Relaxed surfaces of Sr13Pd2 (P-1)

Miller indices refer to the conventional cell with roughly a = 7.4 Å, b = 9.5 Å, c = 11.3 Å, alpha = 65.4°, beta = 84.0°, gamma = 82.8°. A slab's termination, or an adsorbate's site, needn't be the most stable one. Unless it was free, the lattice is the bulk crystal's, which may come from another functional.

A (010) slab with Pd2Sr11 beyond the crystal's formula (4 Pd and 24 Sr atoms, net moment 0.3 μB), relaxed in r2SCAN:
28
Lattice="7.5169 0 0 -1.2804 11.3958 0 0 0 30.8134" pbc="T T F"
Sr 5.077 6.433 7.83
Sr 1.241 4.287 8.437
Sr 5.027 2.3 9.004
Sr 1.261 0.027 9.678
Pd 6.273 4.834 9.967
Sr 3.676 9.5 10.463
Sr 0.017 7.387 11.084
Sr 3.843 5.35 11.69
Pd 1.203 10.017 12.04
Sr -0.028 3.297 12.301
Sr 3.698 1.189 13.008
Sr 6.259 10.551 13.688
Sr 2.45 8.546 14.401
Sr 6.204 6.464 15.121
Sr 2.459 4.39 15.692
Sr 6.213 2.309 16.413
Sr 2.404 0.303 17.125
Sr 4.965 9.666 17.806
Sr 1.174 7.557 18.512
Pd -0.056 0.838 18.773
Sr 4.82 5.505 19.124
Sr 1.129 3.467 19.729
Sr 4.987 1.354 20.351
Pd 2.39 6.02 20.846
Sr -0.115 10.827 21.135
Sr 3.636 8.554 21.809
Sr -0.095 6.567 22.376
Sr 3.586 4.421 22.983

A (010) slab with Pd2Sr11 beyond the crystal's formula (8 Pd and 50 Sr atoms, net moment 0.8 μB), relaxed in r2SCAN:
58
Lattice="11.4675 0 0 1.6786 14.9398 0 0 0 32.2915" pbc="T T F"
Sr 10.08 12.68 7.892
Sr 6.676 1.761 8.551
Sr 7.553 9.208 8.556
Sr 5.955 13.261 9.086
Sr 4.944 5.796 9.165
Sr 2.596 2.261 9.734
Sr 3.373 9.738 9.713
Sr 0.721 6.231 10.393
Sr 1.716 13.7 10.558
Pd 4.963 0.721 10.713
Pd 5.757 8.198 10.689
Sr 9.888 2.752 11.176
Sr 10.755 10.254 11.205
Sr 8.174 6.656 11.808
Sr 9.099 14.152 11.794
Sr 5.734 3.092 12.432
Sr 6.58 10.559 12.377
Pd 10.665 5.164 12.745
Pd 11.542 12.643 12.837
Sr 4.118 7.151 13.026
Sr 5.022 14.616 13.042
Sr 1.621 3.673 13.719
Sr 2.478 11.114 13.788
Sr 11.454 7.542 14.412
Sr 10.668 0.085 14.468
Sr 9.065 4.101 15.112
Sr 9.877 11.575 15.122
Sr 6.579 0.587 15.861
Sr 7.402 8.069 15.857
Sr 4.935 4.52 16.434
Sr 5.758 12.002 16.43
Sr 2.46 1.014 17.169
Sr 3.272 8.488 17.179
Sr 1.669 12.504 17.824
Sr 0.883 5.047 17.88
Sr 9.859 1.475 18.504
Sr 10.716 8.915 18.573
Sr 8.993 12.913 19.249
Sr 8.219 5.438 19.266
Pd 1.672 7.425 19.547
Pd 2.473 14.885 19.454
Sr 5.757 2.029 19.914
Sr 6.603 9.497 19.86
Sr 4.163 5.932 20.483
Sr 4.916 13.376 20.497
Sr 1.582 2.335 21.086
Sr 2.449 9.836 21.116
Pd 6.58 4.391 21.602
Pd 7.374 11.868 21.578
Sr 12.299 13.828 21.733
Sr 11.617 6.358 21.898
Sr 8.964 2.851 22.579
Sr 9.741 10.328 22.558
Sr 7.393 6.793 23.126
Sr 8.061 14.268 23.206
Sr 4.784 3.381 23.736
Sr 5.661 10.828 23.741
Sr 3.935 14.849 24.4

A (010) slab with Sr3 beyond the crystal's formula (6 Pd and 42 Sr atoms, net moment 0.5 μB), relaxed in r2SCAN:
48
Lattice="7.5169 0 0 -2.5608 22.7916 0 0 0 30.8134" pbc="T T F"
Sr 3.743 17.981 7.896
Sr -0.062 15.832 8.44
Sr 3.755 13.828 9.001
Sr -0.07 11.571 9.614
Sr 1.359 0.307 9.976
Pd 4.999 16.377 9.996
Sr 3.609 9.482 10.233
Sr 2.464 21.08 10.628
Sr -0.125 7.39 10.971
Sr -1.228 18.938 11.111
Sr 3.575 5.188 11.589
Sr 2.56 16.832 11.717
Pd 1.142 9.98 11.823
Pd -0.04 21.522 12.169
Sr -1.324 14.792 12.299
Sr -0.116 3.314 12.563
Sr 2.401 12.565 12.864
Sr 3.718 1.248 13.286
Sr 6.212 10.56 13.493
Sr 5.035 22.025 13.871
Sr 2.39 8.474 14.142
Sr 1.185 19.961 14.49
Sr 6.162 6.44 14.99
Sr 4.934 17.883 15.163
Sr 1.168 15.763 15.65
Sr 2.501 4.415 15.824
Sr 4.918 13.685 16.324
Sr 6.274 2.38 16.671
Sr 1.067 11.621 16.942
Sr 2.451 0.294 17.32
Sr 4.946 9.606 17.528
Sr 3.701 21.081 17.95
Sr 1.262 7.541 18.25
Sr -0.09 18.854 18.514
Pd 6.142 12.124 18.645
Pd 0.004 0.874 18.991
Sr 3.542 16.814 19.097
Sr 5.088 5.666 19.224
Sr -0.186 14.708 19.702
Sr 1.271 3.464 19.842
Sr 3.638 12.566 20.186
Sr 5.054 1.372 20.581
Sr -0.213 10.547 20.838
Pd 1.103 17.269 20.818
Sr -1.345 22.075 21.2
Sr 2.348 19.818 21.812
Sr -1.353 17.814 22.374
Sr 2.359 15.665 22.917

A (010) slab with Sr5 beyond the crystal's formula (6 Pd and 44 Sr atoms, net moment 0.1 μB), relaxed in r2SCAN:
50
Lattice="7.5169 0 0 -2.5608 22.7916 0 0 0 32.2915" pbc="T T F"
Sr -0.072 19.977 7.991
Sr 3.667 17.9 8.58
Sr -0.119 15.833 9.144
Sr 3.67 13.787 9.762
Sr -0.066 11.6 10.397
Sr 1.408 0.322 10.683
Pd 4.939 16.32 10.75
Sr 3.613 9.472 11.011
Sr 2.481 21.08 11.225
Sr -0.09 7.405 11.711
Sr -1.292 18.924 11.839
Sr 3.623 5.223 12.337
Sr 2.489 16.843 12.417
Pd 1.154 9.99 12.598
Pd 0.011 21.51 12.871
Sr -1.353 14.778 13.04
Sr -0.075 3.329 13.31
Sr 2.378 12.573 13.663
Sr 3.765 1.241 14.009
Sr 6.207 10.56 14.253
Sr -2.451 22.016 14.56
Sr 2.375 8.479 14.932
Sr 1.218 19.969 15.19
Sr 6.147 6.457 15.726
Sr 4.938 17.874 15.882
Sr 1.164 15.772 16.41
Sr 2.516 4.398 16.565
Sr 4.884 13.677 17.101
Sr 6.288 2.375 17.359
Sr 1.036 11.63 17.732
Sr 2.456 0.294 18.038
Sr 4.898 9.614 18.283
Sr 3.724 21.073 18.628
Sr 1.221 7.525 18.982
Sr -0.062 18.867 19.252
Pd 6.091 12.136 19.42
Pd -0.008 0.865 19.694
Sr 3.614 16.803 19.875
Sr 5.04 5.631 19.955
Sr -0.122 14.722 20.452
Sr 1.236 3.449 20.58
Sr 3.621 12.566 21.067
Sr 5.05 1.382 21.28
Pd 1.163 17.326 21.542
Sr -0.261 10.532 21.608
Sr -1.349 22.046 21.894
Sr 2.433 19.859 22.529
Sr -1.296 17.813 23.148
Sr 2.435 15.746 23.711
Sr -1.342 13.669 24.301

A (010) slab (8 Pd and 52 Sr atoms, net moment 1.3 μB), relaxed in r2SCAN:
60
Lattice="7.5169 0 0 -2.5608 22.7916 0 0 0 33.4981" pbc="T T F"
Sr 5.102 10.731 7.931
Sr 1.314 8.631 8.465
Sr 5.065 6.546 9.126
Sr 3.606 17.68 9.128
Sr -0.262 15.478 9.624
Sr 1.216 4.415 9.72
Sr 5.028 2.343 10.346
Sr 3.61 13.654 10.48
Sr 1.189 0.087 10.958
Sr -0.022 11.541 11.229
Pd 6.258 4.89 11.313
Pd 4.913 16.201 11.311
Sr 2.335 20.924 11.7
Sr 3.704 9.549 11.837
Sr -1.346 18.788 12.27
Sr 0.003 7.452 12.452
Sr 3.805 5.365 13.023
Sr 2.456 16.729 12.996
Pd -0.155 21.403 13.271
Pd 1.23 10.044 13.496
Sr -0.069 3.335 13.624
Sr -1.329 14.763 13.699
Sr 3.652 1.167 14.27
Sr 2.463 12.605 14.499
Sr 4.911 21.943 14.915
Sr 6.306 10.592 15.156
Sr 1.102 19.91 15.617
Sr 2.478 8.538 15.787
Sr 4.913 17.852 16.423
Sr 6.228 6.479 16.502
Sr 2.435 4.376 16.996
Sr 1.189 15.794 17.075
Sr 6.186 2.317 17.711
Sr 5 13.736 17.881
Sr 2.357 0.262 18.342
Sr 1.191 11.703 18.584
Sr 3.639 21.041 18.999
Sr 5.011 9.687 19.228
Sr -0.086 18.883 19.8
Sr 1.215 7.519 19.874
Pd -0.084 0.811 20.002
Pd -1.26 12.243 20.227
Sr 4.858 5.489 20.475
Sr 3.646 16.917 20.502
Sr 1.143 3.402 21.046
Sr -0.069 14.858 21.228
Sr 4.959 1.306 21.661
Sr 3.767 12.722 21.798
Pd 2.405 5.964 22.185
Pd 1.189 17.445 22.187
Sr -1.392 22.105 22.269
Sr -0.043 10.767 22.54
Sr 2.492 19.992 23.018
Sr 3.635 8.511 23.152
Sr -0.069 6.44 23.778
Sr -1.153 18.168 23.874
Sr 3.598 4.308 24.372
Sr 2.496 15.966 24.37
Sr -0.168 2.223 25.033
Sr 3.561 0.123 25.567

A (010) slab with Sr5 beyond the crystal's formula (2 Pd and 18 Sr atoms, net moment 0.6 μB), relaxed in r2SCAN:
20
Lattice="7.5169 0 0 -1.2804 11.3958 0 0 0 26.7856" pbc="T T F"
Sr 1.221 0.299 7.874
Sr 3.665 9.553 8.436
Sr -0.082 7.508 9.052
Sr 3.59 5.297 9.649
Pd 1.185 10.068 9.968
Sr -0.108 3.369 10.499
Sr 3.712 1.217 11.071
Sr 6.257 10.598 11.676
Sr 2.437 8.523 12.281
Sr 6.176 6.463 13.02
Sr 2.487 4.392 13.766
Sr 6.226 2.331 14.504
Sr 2.406 0.256 15.11
Sr 4.951 9.638 15.715
Sr 1.254 7.485 16.287
Pd -0.039 0.786 16.818
Sr 5.074 5.557 17.137
Sr 1.228 3.346 17.734
Sr 4.998 1.301 18.35
Sr -0.075 10.556 18.912

A (01-1) slab (8 Pd and 52 Sr atoms, net moment 0.5 μB), relaxed in r2SCAN+rVV10:
60
Lattice="14.929 0 0 -2.5021 17.5812 0 0 0 26.5968" pbc="T T F"
Sr -2.331 17.283 7.897
Sr 11.095 1.883 8.225
Sr 3.902 1.81 8.332
Sr 0.067 3.99 8.516
Sr 7.533 4.113 8.668
Sr 3.766 6.237 9.108
Sr 11.261 6.27 9.052
Sr -0.004 8.394 9.497
Sr 7.412 8.403 9.494
Pd 1.323 1.62 9.788
Pd 8.639 1.634 9.839
Sr 11.188 10.524 9.937
Sr 3.688 10.53 9.957
Sr -0.081 12.819 10.092
Sr 7.394 12.638 10.362
Sr 3.687 14.95 10.569
Sr 11.096 14.747 10.906
Pd 4.939 8.091 11.132
Pd 12.466 8.077 11.111
Sr 7.42 16.877 11.223
Sr -0.027 16.857 11.274
Sr 13.727 1.356 11.458
Sr 6.303 1.423 11.655
Sr 2.462 3.414 11.947
Sr 9.949 3.396 11.904
Sr 13.711 5.619 12.391
Sr 6.208 5.668 12.411
Sr 10.014 7.716 12.79
Sr 2.547 7.654 12.917
Sr -1.234 9.901 13.234
Sr 6.165 9.791 13.363
Sr 2.383 12.038 13.679
Sr 9.845 11.976 13.807
Sr -1.278 14.024 14.186
Sr 6.148 14.073 14.206
Sr 2.469 16.278 14.65
Sr 9.91 16.296 14.693
Sr 1.13 0.688 14.941
Sr 8.635 0.755 15.139
Sr 4.957 2.835 15.323
Sr 12.439 2.815 15.374
Pd -0.009 11.601 15.465
Pd 7.394 11.615 15.486
Sr 8.763 4.945 15.691
Sr 1.243 4.742 16.028
Sr 12.465 7.054 16.235
Sr 5.011 6.873 16.505
Sr 1.242 9.162 16.64
Sr 8.671 9.168 16.66
Pd 6.109 0.491 16.809
Pd 13.722 0.477 16.758
Sr 4.934 11.298 17.1
Sr 12.448 11.289 17.103
Sr 8.598 13.422 17.545
Sr 1.165 13.455 17.489
Sr 12.326 15.579 17.929
Sr 4.863 15.702 18.081
Sr 3.531 0.301 18.265
Sr 11.267 0.228 18.372
Sr 7.262 2.409 18.699

A (010) slab (4 Pd and 26 Sr atoms, net moment 0.8 μB), relaxed in r2SCAN+rVV10 with the first 14 atoms held:
30
Lattice="7.4645 0 0 -1.267 11.3263 0 0 0 32.0609" pbc="T T F"
Sr -0.032 7.369 12.355
Sr 3.742 5.31 13.004
Pd 1.206 9.955 13.355
Sr -0.052 3.301 13.67
Sr 3.69 1.189 14.352
Sr 6.22 10.505 14.996
Sr 2.436 8.479 15.671
Sr 6.178 6.419 16.39
Sr 2.457 4.363 17.01
Sr 6.2 2.303 17.73
Sr 2.415 0.276 18.405
Sr 4.946 9.593 19.048
Sr 1.223 7.481 19.731
Pd -0.035 0.826 20.046
Sr 4.959 10.543 7.837
Sr 1.229 8.431 8.399
Sr 4.957 6.363 9.078
Sr 1.108 4.209 9.652
Sr 4.926 2.257 10.444
Sr 1.257 0.133 11.078
Pd 6.186 4.808 11.327
Sr 3.672 9.452 11.708
Sr 4.854 5.449 20.377
Sr 1.157 3.419 21.02
Sr 4.966 1.323 21.622
Pd 2.42 5.971 22.082
Sr -0.083 10.733 22.388
Sr 3.647 8.5 23.037
Sr -0.062 6.508 23.608
Sr 3.613 4.368 24.223

A (111) slab (4 Pd and 26 Sr atoms, net moment 0.5 μB), relaxed in r2SCAN+rVV10:
30
Lattice="11.394 0 0 4.086 10.6436 0 0 0 26.9957" pbc="T T F"
Sr 3.308 8.581 7.872
Sr 5.876 1.353 8.235
Sr 12.243 5.121 8.616
Sr 7.569 8.532 9.003
Sr 9.834 1.651 9.725
Sr 4.914 5.217 10.011
Pd 13.906 6.979 10.202
Sr 11.49 8.794 10.521
Pd 9.022 10.56 10.611
Sr 2.498 1.65 10.785
Sr 8.921 5.297 11.456
Sr 4.168 8.88 11.867
Sr 6.467 1.883 12.316
Sr 13.06 5.459 12.689
Sr 8.191 9.112 13.159
Sr 10.616 2.048 13.837
Sr 5.747 5.701 14.306
Sr 12.34 9.278 14.68
Sr 3.245 2.28 15.129
Sr 9.886 5.863 15.54
Sr 4.915 9.51 16.211
Pd 9.785 0.6 16.385
Sr 7.317 2.366 16.474
Pd 4.9 4.181 16.794
Sr 2.499 5.944 16.985
Sr 8.973 9.509 17.271
Sr 11.238 2.628 17.993
Sr 6.564 6.039 18.38
Sr 12.931 9.807 18.761
Sr 4.105 2.579 19.124

A (011) slab (4 Pd and 26 Sr atoms, net moment 1.4 μB), relaxed in r2SCAN+rVV10:
30
Lattice="7.4645 0 0 -0.032 11.394 0 0 0 31.9445" pbc="T T F"
Sr 2.289 9.766 7.798
Sr 3.582 5.616 8.376
Sr 5.007 1.509 9.001
Sr 6.034 8.884 9.671
Pd 3.654 10.569 10.271
Sr 7.391 4.89 10.403
Sr 1.288 0.809 10.964
Sr 2.406 8.132 11.637
Sr 3.667 4.106 12.321
Sr 4.924 11.379 12.917
Pd 1.202 5.698 12.993
Sr 6.214 7.297 13.66
Sr 0.008 3.274 14.285
Sr 1.198 10.597 15.001
Sr 2.442 6.51 15.615
Sr 3.765 2.438 16.329
Sr 4.977 9.745 16.943
Sr 6.2 5.675 17.66
Sr 7.458 1.652 18.284
Pd 5.005 3.251 18.952
Sr 1.251 8.964 19.027
Sr 2.54 4.843 19.624
Sr 3.801 0.817 20.307
Sr 4.919 8.139 20.98
Sr 6.28 4.059 21.541
Pd 2.521 9.774 21.674
Sr 0.173 0.064 22.273
Sr 1.2 7.44 22.944
Sr 2.625 3.332 23.569
Sr 3.886 10.576 24.146

A (01-1) slab (4 Pd and 26 Sr atoms, net moment 0.3 μB), relaxed in r2SCAN+rVV10 with the first 11 atoms held:
30
Lattice="7.4645 0 0 -2.5021 17.5812 0 0 0 26.1428" pbc="T T F"
Sr -0.034 16.907 11.131
Pd 4.959 8.092 11.151
Sr 6.252 1.421 11.546
Sr 2.455 3.486 11.98
Sr 6.178 5.66 12.43
Sr 2.507 7.735 12.844
Sr -1.267 9.846 13.298
Sr 2.424 11.957 13.752
Sr -1.248 14.032 14.167
Sr 2.476 16.206 14.617
Sr 1.18 0.69 15.051
Sr -2.434 17.436 7.868
Sr 3.724 2.05 8.233
Sr 0.007 4.142 8.603
Sr 3.733 6.32 9.098
Sr -0.042 8.448 9.524
Pd 1.235 1.724 9.804
Sr 3.692 10.534 9.94
Sr -0.07 12.752 10.175
Sr 3.668 14.77 10.845
Sr 4.983 2.8 15.349
Pd -0.024 11.594 15.483
Sr 1.256 4.813 15.947
Sr 4.96 7.009 16.297
Pd 6.177 0.401 16.69
Sr 1.213 9.157 16.673
Sr 4.979 11.289 17.131
Sr 1.147 13.408 17.544
Sr 4.886 15.607 17.951
Sr 3.726 0.203 18.272

A (100) slab (4 Pd and 26 Sr atoms, net moment 0.3 μB), relaxed in r2SCAN+rVV10:
30
Lattice="9.6281 0 0 4.8175 10.3287 0 0 0 30.6665" pbc="T T F"
Sr 2.123 1.737 7.84
Sr 10.79 5.791 8.841
Sr 7.779 2.75 9.336
Pd 10.639 3.144 10.135
Sr 9.79 9.844 10.066
Sr 6.646 6.886 10.375
Sr 3.857 3.543 11.101
Sr 0.927 0.496 11.644
Sr 12.568 7.675 12.318
Sr 9.634 4.548 12.628
Pd 5.815 8.113 12.992
Sr 6.728 1.433 13.387
Sr 8.628 8.566 13.905
Sr 5.812 5.471 14.4
Sr 2.841 2.335 15.097
Sr 4.849 9.401 15.569
Sr 11.506 6.265 16.266
Sr 8.69 3.17 16.761
Sr 10.59 10.303 17.279
Pd 1.875 3.623 17.674
Sr 7.684 7.188 18.039
Sr 4.75 4.061 18.349
Sr 1.945 0.911 19.022
Sr 3.833 8.193 19.565
Sr 10.672 4.849 20.292
Pd 6.679 8.592 20.531
Sr 7.528 1.892 20.6
Sr 9.54 8.986 21.331
Sr 6.528 5.945 21.826
Sr 5.567 9.999 22.827

A (012) slab (8 Pd and 52 Sr atoms, net moment 0.5 μB), relaxed in r2SCAN+rVV10:
60
Lattice="14.929 0 0 1.2031 17.7119 0 0 0 26.5141" pbc="T T F"
Sr 0.147 0.135 7.887
Sr 13.814 14.234 8.153
Sr 6.302 14.398 8.197
Sr 11.232 10.665 8.64
Sr 3.732 10.793 8.632
Sr 1.227 7.336 8.984
Sr 8.824 7.126 9.107
Sr 13.478 3.874 9.395
Sr 6.385 3.577 9.479
Sr 11.16 0.265 9.739
Sr 3.863 0.209 10.033
Pd 14.882 16.304 9.953
Pd 7.543 16.286 10.051
Sr 9.943 14.515 10.231
Sr 2.452 14.586 10.244
Sr 7.54 10.934 10.688
Sr 15.012 10.979 10.686
Pd 2.524 9.246 10.844
Pd 9.968 9.202 10.883
Sr 4.936 7.475 11.069
Sr 12.416 7.516 11.172
Sr 2.437 3.957 11.425
Sr 9.957 3.945 11.694
Sr 14.803 0.601 11.915
Sr 7.489 0.435 12.093
Sr 6.314 14.727 12.299
Sr 13.67 14.805 12.293
Sr 3.762 11.237 12.8
Sr 11.184 11.237 12.776
Sr 1.264 7.751 13.22
Sr 8.67 7.779 13.294
Sr 6.173 4.292 13.714
Sr 13.679 4.293 13.738
Sr 11.193 0.725 14.221
Sr 3.621 0.803 14.216
Sr 2.446 15.095 14.421
Sr 10.06 14.929 14.599
Sr 14.906 11.585 14.82
Sr 7.497 11.573 15.089
Sr 12.448 8.014 15.342
Sr 4.999 8.055 15.445
Pd 14.895 6.328 15.631
Pd 7.411 6.284 15.671
Sr 2.395 4.596 15.826
Sr 9.851 4.551 15.828
Sr 7.483 0.944 16.27
Sr 14.921 1.015 16.283
Sr 6.071 15.321 16.481
Pd 3.595 16.956 16.463
Pd 11.185 16.938 16.561
Sr 13.704 15.265 16.775
Sr 3.549 11.953 17.035
Sr 11.386 11.656 17.119
Sr 1.11 8.404 17.407
Sr 8.707 8.194 17.53
Sr 6.203 4.737 17.882
Sr 13.632 4.865 17.874
Sr 3.632 1.131 18.317
Sr 11.049 1.296 18.361
Sr 9.788 15.395 18.628

A (101) slab (4 Pd and 26 Sr atoms, net moment 1.4 μB), relaxed in r2SCAN+rVV10:
30
Lattice="9.6281 0 0 3.86 12.3205 0 0 0 28.1676" pbc="T T F"
Sr 6.942 1.712 7.786
Sr 6.794 7.761 8.704
Sr 9.782 4.599 9.135
Sr 2.954 1.238 9.49
Sr 9.73 10.581 10.064
Pd 5.802 1.213 10.43
Sr 2.937 7.417 10.588
Sr 5.768 4.223 10.9
Pd 5.798 7.23 11.403
Sr 8.659 1.099 11.453
Sr 5.776 10.183 11.977
Sr 8.652 7.076 12.364
Sr 1.924 3.89 12.899
Sr 4.817 0.778 13.281
Sr 11.519 9.951 13.935
Sr 4.848 6.736 14.232
Sr 7.691 3.589 14.887
Sr 0.955 0.477 15.268
Sr 7.716 9.612 15.803
Sr 10.592 6.504 16.19
Sr 3.849 3.268 16.715
Pd 10.57 9.458 16.765
Sr 6.739 0.144 17.268
Sr 3.802 9.271 17.58
Pd 6.705 3.155 17.737
Sr 6.637 6.106 18.104
Sr 9.553 3.129 18.677
Sr 6.586 12.089 19.032
Sr 9.573 8.927 19.464
Sr 5.566 2.655 20.382

A (010) slab (4 Pd and 26 Sr atoms, net moment 1.7 μB), relaxed in r2SCAN+rVV10:
30
Lattice="7.4645 0 0 -1.267 11.3263 0 0 0 32.1597" pbc="T T F"
Sr 1.273 8.616 7.834
Sr 4.97 6.438 8.488
Sr 1.16 4.39 9.032
Sr 4.924 2.247 9.666
Sr 1.202 0.194 10.529
Pd 6.173 4.79 10.653
Sr 3.651 9.5 11.141
Sr -0.04 7.394 11.73
Sr 3.736 5.324 12.334
Pd 1.184 9.98 12.767
Sr -0.071 3.326 13.004
Sr 3.701 1.212 13.721
Sr 6.213 10.514 14.415
Sr 2.439 8.471 15.052
Sr 6.186 6.413 15.795
Sr 2.45 4.368 16.365
Sr 6.197 2.31 17.108
Sr 2.422 0.268 17.745
Sr 4.935 9.569 18.439
Sr 1.242 7.456 19.156
Pd -0.013 0.801 19.393
Sr 4.899 5.458 19.826
Sr 1.211 3.387 20.43
Sr 4.985 1.282 21.019
Pd 2.463 5.992 21.507
Sr -0.031 10.587 21.63
Sr 3.712 8.534 22.494
Sr 0.011 6.391 23.127
Sr 3.665 4.343 23.672
Sr -0.102 2.166 24.326

A (001) slab (2 Pd and 13 Sr atoms, net moment 0.8 μB), relaxed in r2SCAN+rVV10:
15
Lattice="7.4645 0 0 1.235 9.5486 0 0 0 26.4218" pbc="T T F"
Sr 3.982 4.194 7.864
Sr 7.703 5.933 9.269
Sr 1.209 1.828 9.977
Pd 2.559 4.488 10.386
Sr 3.844 7.217 10.833
Sr 4.955 3.227 11.648
Sr 7.526 8.77 12.471
Sr 1.267 4.694 13.211
Sr 2.472 0.617 13.95
Sr 5.044 6.161 14.774
Sr 6.155 2.171 15.588
Pd 7.44 4.9 16.036
Sr 1.326 7.56 16.445
Sr 2.295 3.455 17.153
Sr 6.016 5.193 18.558

A (-111) slab (4 Pd and 26 Sr atoms, net moment 0.3 μB), relaxed in r2SCAN+rVV10 with the first 11 atoms held:
30
Lattice="11.394 0 0 4.0441 12.2679 0 0 0 25.45" pbc="T T F"
Sr 10.546 4.079 10.891
Sr 3.239 2.673 11.312
Sr 7.348 1.334 11.774
Sr 0 0 12.134
Sr 8.09 10.934 12.494
Sr 12.199 9.595 12.956
Sr 4.892 8.189 13.377
Sr 8.909 6.866 13.782
Pd 8.963 0.049 13.952
Sr 12.993 5.505 14.144
Sr 5.694 4.201 14.566
Sr 8.113 2.772 7.815
Sr 0.835 1.387 8.202
Sr 8.913 12.237 8.6
Pd 8.919 5.348 8.852
Sr 13.006 10.915 8.908
Sr 5.666 9.557 9.304
Sr 9.725 8.076 9.663
Sr 2.382 6.744 10.079
Pd 6.468 12.244 10.276
Sr 6.52 5.432 10.54
Sr 9.807 2.756 14.865
Sr 2.499 1.504 15.42
Pd 6.505 6.885 15.609
Sr 6.58 0.11 15.759
Sr 14.612 11.015 16.119
Sr 7.32 9.586 16.558
Sr 11.394 8.311 16.905
Sr 4.054 6.865 17.269
Sr 8.109 5.525 17.652

A (-112) slab (6 Pd and 39 Sr atoms, net moment 0.1 μB), relaxed in r2SCAN+rVV10 with the first 20 atoms held:
45
Lattice="12.9173 0 0 1.46 13.5606 0 0 0 29.8371" pbc="T T F"
Sr 7.233 8.845 12.165
Sr 10.769 11.159 12.483
Sr 0 0 12.821
Sr 3.609 2.401 13.16
Sr 7.145 4.715 13.477
Sr 10.77 7.103 13.748
Sr 1.459 9.494 14.141
Pd 4.313 5.023 14.439
Sr 5.013 11.815 14.447
Sr 7.188 0.59 14.754
Sr 10.756 2.995 15.083
Sr 1.474 5.331 15.39
Pd 2.174 12.123 15.398
Sr 5.028 7.652 15.696
Sr 8.634 10.043 16.089
Sr 12.26 12.431 16.36
Sr 1.418 1.184 16.677
Sr 5.027 3.585 17.016
Sr 8.636 5.986 17.354
Sr 12.172 8.3 17.672
Sr 11.586 3.093 7.837
Sr 9.226 10.068 8.792
Sr 12.953 12.466 9.023
Sr 2.109 1.28 9.385
Sr 9.172 5.941 9.999
Pd 12.207 1.515 10.21
Sr 12.828 8.195 10.203
Sr 3.708 10.594 10.5
Sr 7.206 13.051 10.992
Sr 9.372 1.765 11.195
Pd 10.033 8.532 11.158
Sr 12.833 4.094 11.597
Sr 3.649 6.363 11.827
Sr 2.842 10.77 18.002
Sr 6.558 13.052 18.239
Sr 8.581 1.752 18.588
Pd 9.347 8.608 18.595
Sr 12.136 4.208 18.952
Sr 2.928 6.522 19.255
Pd 5.766 2.075 19.618
Sr 6.589 8.958 19.583
Sr 10.203 11.126 19.831
Sr 2.948 2.338 20.454
Sr 6.577 4.646 20.799
Sr 6.382 0.475 21.977
